Relaxed structures from a DFT study of interstitial H in amorphous In-Ga-Zn oxide (In:Ga:Zn = 1:1:4)

They can include metastable forms and reference structures, such as a clean host or a free molecule. Learned potentials proposed many of the starting structures, and made any amorphous part.

A periodic cell (Ga12HIn12O84Zn48, charge +1), relaxed in r2SCAN:
157
Lattice="12.5053 0 0 0 12.5053 0 0 0 12.5053" pbc="T T T"
O 0.424 7.932 0.073
O 1.245 1.847 0.241
Zn 11.088 7.361 0.431
Zn 3.477 8.505 0.534
Ga 3.676 5.183 0.598
In 7.822 5.408 0.615
O 9.951 5.726 0.587
O 5.35 11.072 0.613
O 5.412 8.062 0.798
O 10.467 12.198 0.839
Zn 6.641 9.649 0.863
O 1.748 5.236 0.973
O 5.996 2.78 1.124
Ga 7.461 1.691 1.225
In 10.797 1.81 1.272
O 0.508 11.148 1.256
Zn 1.21 3.426 1.372
Zn 0.839 9.28 1.53
Zn 1.436 0.356 1.566
O 8.93 2.724 1.674
O 3.271 0.701 2.014
O 11.813 3.58 2.138
O 2.369 8.224 2.119
In 5.036 12.207 2.239
Zn 10.699 5.132 2.315
Zn 1.194 6.557 2.271
O 4.283 5.234 2.395
O 11.748 6.805 2.375
Zn 5.892 4.097 2.531
O 7.106 5.854 2.469
Zn 5.508 6.99 2.452
O 6.971 0.579 2.68
O 12.32 0.941 2.674
O 7.104 9.43 2.674
In 11.454 11.509 2.852
O 1.908 3.217 3.349
O 12.139 9.436 3.276
Zn 8.799 3.235 3.603
O 9.537 11.152 3.604
Zn 2.932 1.563 3.74
Ga 11.155 7.901 3.734
O 9.325 7.978 3.779
Ga 8.531 9.649 3.777
In 12.399 2.78 3.942
Zn 2.991 8.005 3.943
Zn 8.578 0.263 3.981
O 6.908 3.345 3.988
Zn 3.133 4.67 3.956
O 9.662 4.964 3.973
Zn 8.22 6.305 4.016
O 9.895 1.708 4.082
O 4.934 7.836 4.118
Zn 5.798 9.569 4.13
O 5.054 11.331 4.113
O 1.873 6.267 4.162
Zn 6.18 1.547 4.292
O 4.459 2.192 4.719
O 2.324 0.088 4.908
Zn 0.613 9.802 5
O 12.053 11.488 5.136
O 2.548 9.424 5.167
O 11.879 7.307 5.316
O 7.457 9.946 5.331
Zn 3.539 11.148 5.281
Zn 5.937 4.096 5.507
O 6.956 5.843 5.493
Ga 0.636 5.998 5.512
O 7.383 0.673 5.575
O 12.202 4.401 5.584
O 4.198 5.104 5.583
O 12.314 1.79 5.724
Ga 0.768 0.217 5.818
Zn 5.181 6.868 5.822
Zn 10.241 4.84 5.859
Zn 10.355 1.672 5.953
O 9.991 9.34 6.391
Zn 10.625 11.161 6.52
Zn 4.153 2.044 6.584
In 6.544 11.6 6.6
O 9.435 3.243 6.793
Ga 8.287 9.122 6.87
O 0.562 9.365 6.921
O 4.737 10.611 6.889
O 2.33 2.98 7.024
O 9.565 6.239 7.039
Zn 11.454 8.251 6.991
O 9.744 0.291 7.136
O 6.01 2.93 7.081
Zn 0.372 3.115 7.122
Zn 3.023 4.784 7.113
Ga 7.74 6.111 7.149
O 1.461 6.117 7.189
O 7.066 7.827 7.248
In 2.514 8.756 7.265
O 4.309 7.721 7.401
In 7.867 1.834 7.454
O 0.994 0.197 7.617
O 7.423 10.275 8.033
O 3.996 0.876 8.105
Zn 0.67 10.938 8.254
Zn 2.159 1.474 8.415
O 11.29 10.904 8.432
O 6.778 0.318 8.473
In 5.724 9.008 8.481
Zn 3.98 11.512 8.494
O 7.061 5.241 8.578
O 11.901 2.713 8.734
Zn 10.152 3.537 8.664
Zn 5.62 3.966 8.705
O 2.469 10.379 8.722
O 11.778 7.565 8.81
O 3.886 4.878 8.903
Ga 0.815 6.568 8.929
Zn 10.037 6.722 8.91
In 10.476 0.321 9.151
Zn 3.884 6.767 9.241
O 9.058 1.982 9.293
O 2.179 7.777 9.3
O 9.073 8.353 9.449
Zn 5.283 1.064 9.602
Zn 7.447 11.336 9.705
O 9.933 5.069 9.836
In 10.722 9.611 9.947
O 5.375 10.746 9.853
O 2.07 2.334 10.103
O 5.324 7.712 10.065
O 6.064 2.734 10.169
Zn 7.956 5.358 10.201
Zn 2.661 4.173 10.254
O 1.059 5.359 10.293
O 9.333 11.41 10.277
Zn 2.026 9.441 10.382
O 12.01 0.252 10.58
In 0.115 2.224 10.736
Zn 7.936 2.189 10.831
O 0.104 9.912 10.967
O 4.165 0.411 11.109
Ga 8.503 8.474 11.248
Ga 4.499 11.146 11.494
O 8.134 4.017 11.616
O 7.564 6.912 11.564
H 0.114 9.118 11.607
Zn 10.174 4.38 11.653
Ga 5.544 7.037 11.73
O 3.131 9.942 11.824
O 7.69 10.022 11.816
Zn 2.995 1.706 11.862
O 11.077 2.782 11.944
Zn 5.534 3.408 11.866
Zn 1.439 6.464 11.851
O 10.207 8.705 11.906
O 3.549 3.669 11.995
O 3.455 6.725 12.002
Zn 12.05 11.624 12.108
O 7.804 0.802 12.171
Zn 8.915 11.677 12.195
O 5.659 5.326 12.46

A periodic cell (Ga12In12O84Zn48), relaxed in r2SCAN:
156
Lattice="12.5053 0 0 0 12.5053 0 0 0 12.5053" pbc="T T T"
O 0.496 7.835 0.079
O 1.24 1.823 0.254
Zn 11.142 7.33 0.375
Ga 3.693 5.159 0.614
In 7.818 5.456 0.593
O 9.942 5.696 0.554
Zn 3.495 8.485 0.553
O 5.291 11.044 0.605
O 5.432 8.042 0.792
Zn 6.625 9.644 0.839
O 10.526 12.156 0.763
O 1.783 5.217 1.028
O 6.022 2.754 1.122
Ga 7.49 1.661 1.204
In 10.865 1.759 1.248
O 0.53 11.13 1.236
Zn 0.877 9.274 1.326
Zn 1.23 3.405 1.395
Zn 1.46 0.339 1.572
O 8.986 2.628 1.671
O 3.275 0.623 2.114
O 11.829 3.523 2.13
O 2.381 8.28 2.142
Zn 10.716 5.083 2.279
Zn 1.185 6.621 2.251
O 11.723 6.777 2.3
In 5.075 12.166 2.262
O 4.289 5.223 2.413
O 7.066 5.865 2.443
Zn 5.907 4.08 2.525
Zn 5.449 6.978 2.464
O 7.015 0.55 2.666
O 12.335 0.878 2.695
O 7.054 9.637 2.671
In 11.508 11.433 2.831
O 12.09 9.353 3.282
O 1.918 3.213 3.358
Zn 8.828 3.196 3.591
O 9.594 11.158 3.625
Ga 11.05 7.832 3.655
O 9.219 7.994 3.651
Zn 2.949 1.584 3.786
Ga 8.509 9.695 3.76
O 9.608 4.952 3.89
Zn 8.65 0.28 4.015
In 12.403 2.746 3.975
O 6.938 3.337 3.972
Zn 3.051 4.738 3.954
Zn 8.179 6.285 3.991
Zn 2.95 8.104 3.998
O 9.96 1.72 4.125
O 4.909 7.879 4.118
O 1.833 6.378 4.196
Zn 5.788 9.598 4.169
O 5.1 11.394 4.188
Zn 6.223 1.526 4.257
O 4.526 2.226 4.69
Zn 0.612 9.643 4.969
O 2.417 0.239 5.133
O 11.391 6.869 5.182
O 2.568 9.581 5.219
O 12.215 11.362 5.243
O 7.467 9.954 5.342
Zn 3.575 11.242 5.342
Zn 5.884 4.065 5.463
O 12.257 4.394 5.462
O 6.923 5.83 5.482
O 7.411 0.674 5.572
O 4.17 5.129 5.562
Ga 0.59 6.189 5.585
Zn 10.327 4.965 5.74
O 12.373 1.751 5.781
Zn 5.154 6.88 5.816
Ga 0.813 0.175 5.987
Zn 10.427 1.711 6.01
O 0.671 8.198 6.347
O 9.984 9.284 6.36
Zn 4.161 1.953 6.534
Zn 10.713 11.087 6.526
In 6.562 11.615 6.624
O 9.441 3.278 6.749
Zn 11.259 7.965 6.876
Ga 8.28 9.109 6.886
O 4.764 10.605 6.939
O 2.412 2.924 6.971
Zn 0.453 3.31 7.04
O 9.778 0.242 7.08
O 6.009 2.917 7.06
Zn 3.047 4.737 7.103
Ga 7.709 6.096 7.139
O 9.537 6.22 7.085
O 7.029 7.819 7.228
O 1.258 5.663 7.296
In 2.423 8.814 7.289
In 7.88 1.867 7.415
O 4.238 7.74 7.374
O 1.025 0.201 7.786
O 7.417 10.258 8.043
O 4.025 0.823 8.098
Zn 2.213 1.552 8.394
In 5.675 9.022 8.447
O 11.362 10.81 8.363
O 6.834 0.324 8.474
Zn 3.86 11.466 8.496
Zn 10.177 3.561 8.589
O 7.029 5.229 8.573
O 11.992 2.945 8.674
Zn 5.611 3.921 8.691
O 2.335 10.341 8.727
O 11.75 7.513 8.789
O 3.895 4.862 8.903
Ga 0.762 6.444 8.927
Zn 9.988 6.682 8.971
In 10.38 0.217 9.102
Zn 0.598 11.401 9.11
Zn 3.863 6.764 9.178
O 9.098 1.982 9.256
O 2.111 7.693 9.251
O 9.091 8.361 9.405
Zn 5.295 1.002 9.596
Zn 7.428 11.297 9.724
O 9.895 5.024 9.854
In 10.887 9.458 9.897
O 5.352 10.746 9.853
O 5.288 7.709 10.036
O 2.079 2.347 10.113
O 6.061 2.691 10.16
Zn 7.923 5.312 10.198
Zn 2.69 4.178 10.274
O 1.038 5.288 10.343
O 9.327 11.35 10.259
O 12.047 0.293 10.425
Zn 1.882 9.273 10.455
In 0.086 2.307 10.618
O 0.177 10.193 10.737
Zn 7.949 2.162 10.788
O 4.115 0.378 11.09
Ga 8.531 8.485 11.199
O 7.56 6.927 11.522
Ga 4.442 11.11 11.481
O 8.093 3.987 11.632
Zn 10.136 4.316 11.663
Ga 5.526 7.029 11.702
Zn 2.965 1.694 11.842
O 10.251 8.65 11.84
O 3.112 9.864 11.787
O 7.706 10.006 11.82
O 11.072 2.728 11.905
Zn 5.565 3.389 11.864
Zn 1.466 6.388 11.86
O 3.573 3.646 12.01
O 3.476 6.702 12.016
Zn 12.055 11.575 12.028
O 7.81 0.776 12.137
Zn 8.941 11.66 12.165
O 5.67 5.318 12.441

A periodic cell (Ga12In12O84Zn48), relaxed in HSE06:
156
Lattice="12.5053 0 0 0 12.5053 0 0 0 12.5053" pbc="T T T"
O 0.491 7.806 0.121
O 1.25 1.809 0.272
Zn 11.13 7.328 0.396
Zn 3.492 8.488 0.539
Ga 3.692 5.16 0.603
In 7.818 5.476 0.583
O 9.934 5.691 0.568
O 5.29 11.053 0.603
O 5.425 8.042 0.783
Zn 6.612 9.644 0.847
O 10.528 12.168 0.756
O 1.789 5.209 1.025
O 6.035 2.758 1.116
Ga 7.489 1.658 1.207
In 10.873 1.764 1.246
O 0.516 11.131 1.228
Zn 0.871 9.279 1.33
Zn 1.225 3.399 1.399
Zn 1.453 0.335 1.584
O 8.997 2.595 1.68
O 3.268 0.6 2.145
O 2.383 8.296 2.132
O 11.827 3.514 2.154
Zn 1.179 6.634 2.224
Zn 10.719 5.081 2.291
O 11.714 6.778 2.32
In 5.063 12.163 2.255
O 4.292 5.219 2.396
O 7.073 5.863 2.428
Zn 5.914 4.082 2.51
Zn 5.453 6.972 2.452
O 6.988 0.55 2.661
O 12.31 0.868 2.699
O 7.066 9.596 2.672
In 11.481 11.432 2.786
O 12.075 9.369 3.287
O 1.918 3.202 3.367
Zn 8.826 3.185 3.593
O 9.585 11.148 3.586
Ga 11.054 7.838 3.667
O 9.227 7.99 3.669
Zn 2.958 1.576 3.806
Ga 8.513 9.683 3.755
Zn 3.049 4.747 3.937
O 9.604 4.941 3.897
Zn 8.636 0.261 4.011
In 12.419 2.744 3.978
O 6.931 3.34 3.969
Zn 8.177 6.273 3.986
Zn 2.953 8.108 3.982
O 9.928 1.7 4.142
O 4.908 7.87 4.108
O 5.08 11.365 4.149
O 1.83 6.381 4.184
Zn 5.799 9.59 4.16
Zn 6.234 1.528 4.266
O 4.534 2.203 4.71
Zn 0.614 9.664 4.968
O 2.411 0.238 5.16
O 11.404 6.877 5.191
O 2.57 9.577 5.211
O 7.477 9.958 5.338
Zn 3.574 11.24 5.319
O 12.22 11.364 5.281
Zn 5.89 4.061 5.47
O 12.261 4.396 5.457
O 6.924 5.832 5.493
O 7.403 0.654 5.585
O 4.168 5.118 5.556
Ga 0.595 6.19 5.572
Zn 10.332 4.961 5.739
O 12.365 1.757 5.77
Zn 5.147 6.868 5.8
Ga 0.807 0.185 6.002
Zn 10.419 1.7 6.011
O 0.683 8.214 6.344
O 9.984 9.284 6.373
Zn 10.72 11.082 6.546
Zn 4.16 1.961 6.552
In 6.571 11.608 6.639
O 9.425 3.257 6.76
Zn 11.28 7.981 6.875
Ga 8.28 9.113 6.873
O 4.782 10.612 6.928
O 2.408 2.926 6.989
Zn 0.45 3.308 7.034
O 9.781 0.235 7.096
O 6.021 2.918 7.071
Zn 3.044 4.737 7.101
Ga 7.712 6.097 7.143
O 9.537 6.201 7.088
O 7.049 7.821 7.235
O 1.27 5.686 7.28
In 2.434 8.817 7.269
In 7.877 1.858 7.419
O 4.248 7.758 7.363
O 0.992 0.232 7.8
O 7.414 10.247 8.04
O 4.022 0.821 8.111
Zn 2.219 1.551 8.406
In 5.687 9.011 8.441
O 11.34 10.793 8.39
O 6.833 0.321 8.469
Zn 3.882 11.457 8.486
Zn 10.16 3.552 8.595
O 7.032 5.246 8.581
O 11.989 2.989 8.677
Zn 5.623 3.935 8.696
O 2.329 10.354 8.682
O 11.762 7.514 8.786
O 3.897 4.869 8.897
Ga 0.783 6.463 8.909
Zn 10.009 6.673 8.96
In 10.347 0.191 9.112
Zn 0.578 11.401 9.09
Zn 3.87 6.772 9.165
O 2.124 7.714 9.227
O 9.092 1.966 9.261
O 9.117 8.348 9.433
Zn 5.293 1.013 9.598
Zn 7.42 11.292 9.717
O 5.351 10.738 9.849
O 9.883 5.025 9.86
In 10.906 9.432 9.91
O 5.295 7.71 10.03
O 2.048 2.354 10.121
O 6.062 2.696 10.162
Zn 7.925 5.324 10.208
Zn 2.685 4.179 10.264
O 1.059 5.32 10.325
O 9.303 11.348 10.269
O 12.01 0.302 10.417
Zn 1.908 9.311 10.416
In 0.058 2.3 10.589
O 0.184 10.194 10.727
Zn 7.944 2.166 10.793
O 4.112 0.378 11.09
Ga 8.548 8.492 11.214
O 7.566 6.94 11.529
Ga 4.448 11.118 11.479
O 8.092 3.995 11.645
Zn 10.129 4.317 11.668
Ga 5.527 7.036 11.697
Zn 2.951 1.702 11.831
O 3.122 9.87 11.771
O 7.719 9.994 11.848
O 11.117 2.759 11.929
Zn 5.569 3.402 11.867
Zn 1.469 6.387 11.861
O 10.266 8.657 11.852
O 3.58 3.654 11.998
O 3.478 6.702 12.014
Zn 12.053 11.581 12.015
O 7.805 0.78 12.142
Zn 8.928 11.661 12.172
O 5.676 5.33 12.432

A periodic cell (Ga12HIn12O84Zn48, charge +1), relaxed in r2SCAN:
157
Lattice="12.5053 0 0 0 12.5053 0 0 0 12.5053" pbc="T T T"
O 0.527 7.792 0.116
O 1.237 1.831 0.213
Zn 11.163 7.324 0.37
Ga 3.703 5.132 0.591
In 7.834 5.451 0.597
O 9.962 5.694 0.565
Zn 3.508 8.46 0.567
O 5.345 11.056 0.596
O 10.507 12.142 0.743
O 5.443 8.025 0.797
Zn 6.641 9.63 0.841
O 1.791 5.175 0.971
O 6.012 2.72 1.111
Ga 7.472 1.622 1.204
In 10.835 1.75 1.206
O 0.527 11.128 1.21
Zn 1.228 3.384 1.399
Zn 0.894 9.275 1.354
Zn 1.445 0.326 1.517
O 8.965 2.606 1.669
O 3.253 0.648 2.056
O 11.812 3.512 2.111
O 2.392 8.258 2.149
Zn 1.21 6.596 2.173
In 5.029 12.168 2.243
Zn 10.729 5.084 2.289
O 11.748 6.758 2.327
O 4.308 5.184 2.387
Zn 5.924 4.056 2.502
O 7.104 5.841 2.458
Zn 5.482 6.951 2.464
O 12.309 0.877 2.638
O 6.979 0.527 2.676
O 7.107 9.461 2.659
In 11.474 11.446 2.798
O 12.126 9.406 3.233
O 1.885 3.161 3.368
Zn 8.828 3.201 3.568
Ga 11.143 7.869 3.648
O 9.56 11.149 3.592
Zn 2.9 1.506 3.783
O 9.316 7.975 3.752
Ga 8.531 9.655 3.769
In 12.359 2.672 3.93
Zn 3.13 4.63 3.932
O 9.661 4.945 3.938
Zn 8.609 0.262 4.002
O 6.939 3.324 3.971
Zn 8.229 6.293 3.987
Zn 2.957 7.991 3.99
O 9.936 1.706 4.123
O 1.881 6.236 4.111
O 4.912 7.829 4.12
Zn 5.794 9.549 4.106
O 5.008 11.291 4.12
Zn 6.192 1.533 4.256
O 4.471 2.178 4.671
O 2.327 0.084 5.027
Zn 0.548 9.73 4.973
O 11.871 7.237 5.219
O 12.086 11.434 5.177
O 2.458 9.386 5.26
O 7.434 9.955 5.314
Zn 3.505 11.105 5.3
Ga 0.639 5.937 5.44
Zn 5.962 4.104 5.474
O 12.185 4.348 5.51
O 6.987 5.841 5.48
O 7.37 0.651 5.568
O 4.225 5.112 5.552
O 12.345 1.73 5.758
Zn 10.234 4.793 5.817
Zn 5.176 6.886 5.84
Ga 0.77 0.137 5.957
Zn 10.392 1.654 5.995
O 9.944 9.291 6.38
Zn 4.191 2.021 6.538
Zn 10.627 11.101 6.498
In 6.487 11.601 6.605
O 9.433 3.228 6.785
Zn 11.174 7.906 6.896
Ga 8.233 9.126 6.855
O 0.379 9.156 6.908
O 4.681 10.602 6.924
O 6.022 2.925 7.045
O 2.382 2.983 6.963
O 9.623 6.255 7.025
O 9.729 0.236 7.107
Zn 0.423 3.152 7.058
Zn 3.05 4.794 7.075
Ga 7.772 6.121 7.129
O 1.406 6.009 7.152
O 7.023 7.808 7.229
In 7.857 1.822 7.431
O 4.237 7.756 7.396
In 2.451 8.886 7.379
H 12.469 9.843 7.496
O 1.023 0.208 7.749
O 7.373 10.258 8.021
O 4.042 0.862 8.076
O 11.412 10.822 8.332
Zn 2.231 1.546 8.366
O 6.799 0.301 8.474
O 7.121 5.197 8.537
In 5.676 9.004 8.479
Zn 3.896 11.508 8.529
Zn 10.164 3.518 8.64
O 11.969 2.875 8.69
Zn 5.641 3.954 8.672
O 11.743 7.478 8.78
O 2.369 10.419 8.838
O 3.917 4.876 8.867
Ga 0.794 6.494 8.882
Zn 9.996 6.665 9.004
In 10.399 0.235 9.11
Zn 3.855 6.769 9.203
Zn 0.637 11.47 9.172
O 9.079 1.952 9.267
O 2.123 7.746 9.28
O 9.094 8.345 9.402
Zn 5.295 1.03 9.602
Zn 7.435 11.29 9.706
O 9.901 5.006 9.855
In 10.861 9.485 9.891
O 5.363 10.725 9.857
O 5.317 7.671 10.041
O 2.097 2.333 10.085
O 6.083 2.712 10.137
Zn 2.726 4.157 10.232
Zn 7.921 5.303 10.208
O 9.35 11.326 10.23
O 1.087 5.296 10.254
O 12.069 0.28 10.425
Zn 1.883 9.309 10.514
In 0.122 2.291 10.649
O 0.152 10.178 10.741
Zn 7.954 2.159 10.809
O 4.127 0.365 11.076
Ga 8.542 8.465 11.203
O 7.576 6.909 11.523
Ga 4.463 11.1 11.488
O 8.106 3.981 11.64
Zn 10.148 4.321 11.673
Ga 5.536 7.012 11.713
Zn 2.989 1.692 11.835
Zn 1.483 6.372 11.808
O 10.263 8.637 11.836
O 3.127 9.87 11.838
O 7.715 9.991 11.807
O 11.049 2.706 11.866
Zn 5.59 3.383 11.855
O 3.599 3.632 11.969
O 3.489 6.686 12.004
Zn 12.036 11.547 12.031
O 7.815 0.754 12.132
Zn 8.928 11.629 12.149
O 5.689 5.303 12.449

A periodic cell (Ga12HIn12O84Zn48, charge +1), relaxed in HSE06:
157
Lattice="12.5053 0 0 0 12.5053 0 0 0 12.5053" pbc="T T T"
O 1.24 1.818 0.22
O 0.521 7.772 0.151
Zn 11.152 7.32 0.386
Ga 3.701 5.132 0.584
In 7.834 5.472 0.587
O 9.953 5.69 0.577
Zn 3.502 8.465 0.559
O 5.343 11.061 0.588
O 10.513 12.154 0.737
O 5.434 8.026 0.79
Zn 6.63 9.63 0.847
O 1.796 5.169 0.972
O 6.028 2.723 1.103
Ga 7.473 1.616 1.204
In 10.844 1.752 1.206
O 0.515 11.13 1.213
Zn 1.222 3.378 1.398
Zn 0.882 9.278 1.367
Zn 1.441 0.325 1.528
O 8.976 2.57 1.677
O 3.25 0.631 2.075
O 11.81 3.504 2.132
O 2.391 8.27 2.145
Zn 1.205 6.605 2.158
In 5.018 12.162 2.229
Zn 10.73 5.081 2.3
O 11.74 6.758 2.345
O 4.311 5.179 2.373
O 7.109 5.84 2.442
Zn 5.933 4.056 2.488
Zn 5.481 6.943 2.454
O 12.291 0.874 2.643
O 6.955 0.526 2.668
O 7.12 9.434 2.657
In 11.462 11.449 2.779
O 12.112 9.417 3.241
O 1.887 3.152 3.371
Zn 8.825 3.186 3.567
O 9.555 11.139 3.559
Ga 11.144 7.874 3.657
Zn 2.914 1.501 3.795
O 9.321 7.972 3.765
Ga 8.536 9.646 3.763
In 12.378 2.67 3.929
Zn 3.126 4.643 3.917
O 9.651 4.931 3.941
Zn 8.598 0.244 3.995
O 6.932 3.327 3.968
Zn 8.226 6.28 3.982
Zn 2.955 8.001 3.983
O 9.909 1.686 4.138
O 1.875 6.24 4.107
O 4.908 7.823 4.112
Zn 5.806 9.541 4.096
O 4.977 11.253 4.068
Zn 6.205 1.533 4.263
O 4.481 2.151 4.691
O 2.318 0.084 5.041
Zn 0.545 9.747 4.977
O 11.877 7.243 5.221
O 12.087 11.443 5.194
O 2.453 9.386 5.263
O 7.441 9.962 5.307
Zn 3.505 11.108 5.279
Ga 0.636 5.939 5.434
Zn 5.968 4.101 5.48
O 12.185 4.353 5.498
O 4.224 5.102 5.549
O 6.988 5.843 5.491
O 7.366 0.634 5.58
O 12.341 1.742 5.749
Zn 10.23 4.779 5.817
Zn 5.169 6.876 5.825
Ga 0.764 0.152 5.964
Zn 10.39 1.647 5.996
O 9.938 9.292 6.389
Zn 10.637 11.095 6.513
Zn 4.196 2.029 6.555
In 6.5 11.6 6.625
O 9.426 3.215 6.795
Ga 8.228 9.13 6.84
Zn 11.173 7.91 6.893
O 0.389 9.156 6.911
O 4.697 10.625 6.904
O 2.382 2.981 6.975
O 9.62 6.242 7.029
O 9.737 0.231 7.119
O 6.04 2.925 7.055
Zn 0.422 3.163 7.052
Zn 3.049 4.791 7.075
O 1.4 5.995 7.145
Ga 7.773 6.126 7.136
O 7.035 7.812 7.232
In 7.859 1.815 7.435
O 4.245 7.781 7.388
In 2.459 8.901 7.369
H 12.474 9.826 7.503
O 1 0.234 7.754
O 7.367 10.247 8.02
O 4.042 0.865 8.091
O 11.402 10.801 8.348
Zn 2.235 1.548 8.372
O 6.806 0.298 8.474
O 7.119 5.219 8.547
In 5.686 8.991 8.479
Zn 3.916 11.504 8.517
Zn 10.16 3.505 8.649
O 11.982 2.926 8.698
Zn 5.653 3.965 8.676
O 11.753 7.475 8.772
O 2.366 10.435 8.808
O 3.919 4.882 8.863
Ga 0.808 6.506 8.867
Zn 10.019 6.653 8.999
In 10.372 0.208 9.116
Zn 3.858 6.778 9.185
Zn 0.62 11.476 9.156
O 9.079 1.936 9.27
O 2.13 7.764 9.251
O 9.119 8.333 9.428
Zn 5.298 1.041 9.605
Zn 7.429 11.278 9.706
O 9.889 5.003 9.862
In 10.871 9.471 9.902
O 5.362 10.713 9.852
O 5.318 7.67 10.037
O 2.073 2.34 10.092
O 6.088 2.719 10.141
Zn 2.718 4.161 10.224
O 1.105 5.328 10.244
Zn 7.924 5.312 10.218
O 9.341 11.313 10.236
O 12.038 0.287 10.412
Zn 1.898 9.341 10.482
In 0.102 2.281 10.629
O 0.152 10.181 10.734
Zn 7.951 2.164 10.812
O 4.125 0.363 11.074
Ga 8.555 8.469 11.217
O 7.578 6.921 11.53
Ga 4.465 11.104 11.481
O 8.105 3.989 11.654
Zn 10.14 4.319 11.679
Ga 5.531 7.019 11.711
Zn 2.979 1.7 11.821
Zn 1.485 6.374 11.815
O 10.272 8.643 11.848
O 3.135 9.873 11.823
O 7.726 9.983 11.828
O 11.089 2.732 11.892
Zn 5.593 3.396 11.858
O 3.605 3.64 11.96
O 3.491 6.687 12.006
Zn 12.036 11.55 12.026
O 7.814 0.756 12.133
Zn 8.925 11.632 12.153
O 5.694 5.315 12.442

A periodic cell (Ga12HIn12O84Zn48, charge +1), relaxed in r2SCAN:
157
Lattice="12.5053 0 0 0 12.5053 0 0 0 12.5053" pbc="T T T"
O 0.407 7.99 0.004
O 1.235 1.821 0.233
Zn 10.994 7.318 0.44
Ga 3.681 5.185 0.616
In 7.786 5.416 0.592
O 9.919 5.651 0.569
Zn 3.483 8.517 0.556
O 5.303 11.055 0.599
O 5.416 8.061 0.788
Zn 6.632 9.656 0.824
O 10.534 12.143 0.763
O 1.732 5.252 1.005
O 6.027 2.78 1.11
Ga 7.485 1.673 1.194
In 10.853 1.752 1.261
O 0.525 11.112 1.275
Zn 1.231 3.406 1.37
Zn 1.45 0.338 1.562
Zn 0.864 9.281 1.615
O 8.981 2.646 1.657
O 3.272 0.648 2.068
O 11.839 3.527 2.124
O 2.355 8.196 2.143
In 5.068 12.188 2.245
Zn 10.712 5.065 2.285
O 11.752 6.789 2.251
O 4.269 5.234 2.413
O 7.057 5.859 2.44
Zn 1.208 6.494 2.385
Zn 5.884 4.08 2.534
Zn 5.459 6.99 2.456
O 7.004 0.566 2.659
O 12.341 0.895 2.692
O 7.063 9.601 2.653
In 11.494 11.469 2.864
O 1.93 3.23 3.332
O 12.099 9.345 3.29
Zn 8.822 3.188 3.583
Ga 11.061 7.811 3.647
O 9.237 7.981 3.624
O 9.586 11.149 3.623
Ga 8.513 9.678 3.742
Zn 2.946 1.579 3.757
O 9.62 4.941 3.894
Zn 8.616 0.264 3.999
In 12.429 2.767 3.973
O 6.935 3.342 3.971
Zn 3.104 4.69 3.997
Zn 8.188 6.274 3.977
Zn 2.966 8.075 4.015
O 9.937 1.693 4.098
O 4.915 7.877 4.115
Zn 5.79 9.604 4.146
O 5.092 11.392 4.157
Zn 6.212 1.537 4.262
O 1.858 6.345 4.252
O 4.508 2.24 4.671
Zn 0.595 9.644 5.011
O 2.398 0.219 5.076
O 11.409 6.852 5.161
O 2.559 9.573 5.198
O 12.2 11.363 5.225
O 7.468 9.953 5.322
Zn 3.573 11.24 5.317
Zn 5.926 4.08 5.483
O 12.263 4.383 5.492
O 6.955 5.835 5.482
O 7.4 0.673 5.57
O 4.2 5.127 5.59
Ga 0.591 6.171 5.624
O 12.358 1.745 5.757
Zn 10.324 4.937 5.753
Zn 5.188 6.886 5.818
Ga 0.813 0.179 5.96
Zn 10.41 1.694 5.978
O 0.664 8.192 6.361
O 9.988 9.285 6.366
Zn 4.166 1.976 6.521
Zn 10.706 11.089 6.527
In 6.559 11.615 6.622
O 9.454 3.268 6.754
Zn 11.234 7.933 6.87
Ga 8.274 9.115 6.859
O 4.76 10.604 6.917
O 2.399 2.926 6.951
O 9.783 0.239 7.085
O 6.019 2.915 7.062
Zn 0.431 3.257 7.061
Zn 3.043 4.732 7.112
Ga 7.735 6.105 7.142
O 9.566 6.229 7.091
O 7.033 7.821 7.217
O 1.264 5.668 7.325
In 2.441 8.812 7.26
In 7.887 1.856 7.418
O 4.253 7.746 7.366
O 1.032 0.219 7.755
O 7.424 10.258 8.035
O 4.033 0.839 8.079
Zn 2.223 1.56 8.388
In 5.687 9.02 8.447
O 11.398 10.818 8.361
O 6.837 0.318 8.482
Zn 3.89 11.483 8.475
Zn 10.188 3.538 8.603
O 7.033 5.24 8.566
O 11.973 2.83 8.695
Zn 5.612 3.932 8.686
O 2.327 10.381 8.681
O 11.742 7.53 8.793
O 3.887 4.856 8.914
Ga 0.766 6.486 8.929
Zn 10.003 6.666 8.994
In 10.42 0.241 9.101
Zn 0.618 11.405 9.08
Zn 3.877 6.756 9.155
O 2.136 7.723 9.228
O 9.098 1.966 9.263
O 9.078 8.341 9.412
Zn 5.296 1.018 9.582
Zn 7.451 11.297 9.716
O 5.338 10.747 9.833
O 9.904 5.003 9.861
In 10.835 9.483 9.86
O 5.274 7.719 10.04
O 2.085 2.356 10.106
O 6.052 2.704 10.16
Zn 7.926 5.303 10.192
O 9.369 11.345 10.249
Zn 2.655 4.199 10.28
O 12.125 0.187 10.431
O 1.025 5.349 10.362
Zn 2.011 9.345 10.361
In 0.106 2.23 10.655
Zn 7.93 2.152 10.781
O 0.159 10 10.823
O 4.128 0.394 11.081
Ga 8.509 8.476 11.199
O 7.551 6.917 11.534
Ga 4.465 11.133 11.475
O 8.084 3.978 11.621
Zn 10.125 4.268 11.665
Ga 5.526 7.046 11.703
Zn 2.979 1.702 11.842
H 0.235 8.698 11.812
O 3.117 9.899 11.789
O 7.693 10.019 11.78
O 11.052 2.668 11.889
Zn 5.529 3.397 11.856
Zn 1.459 6.425 11.884
O 10.228 8.643 11.855
O 3.535 3.667 12.026
O 3.433 6.738 12.037
O 7.808 0.77 12.135
Zn 12.064 11.505 12.053
Zn 8.95 11.667 12.156
O 5.634 5.332 12.431
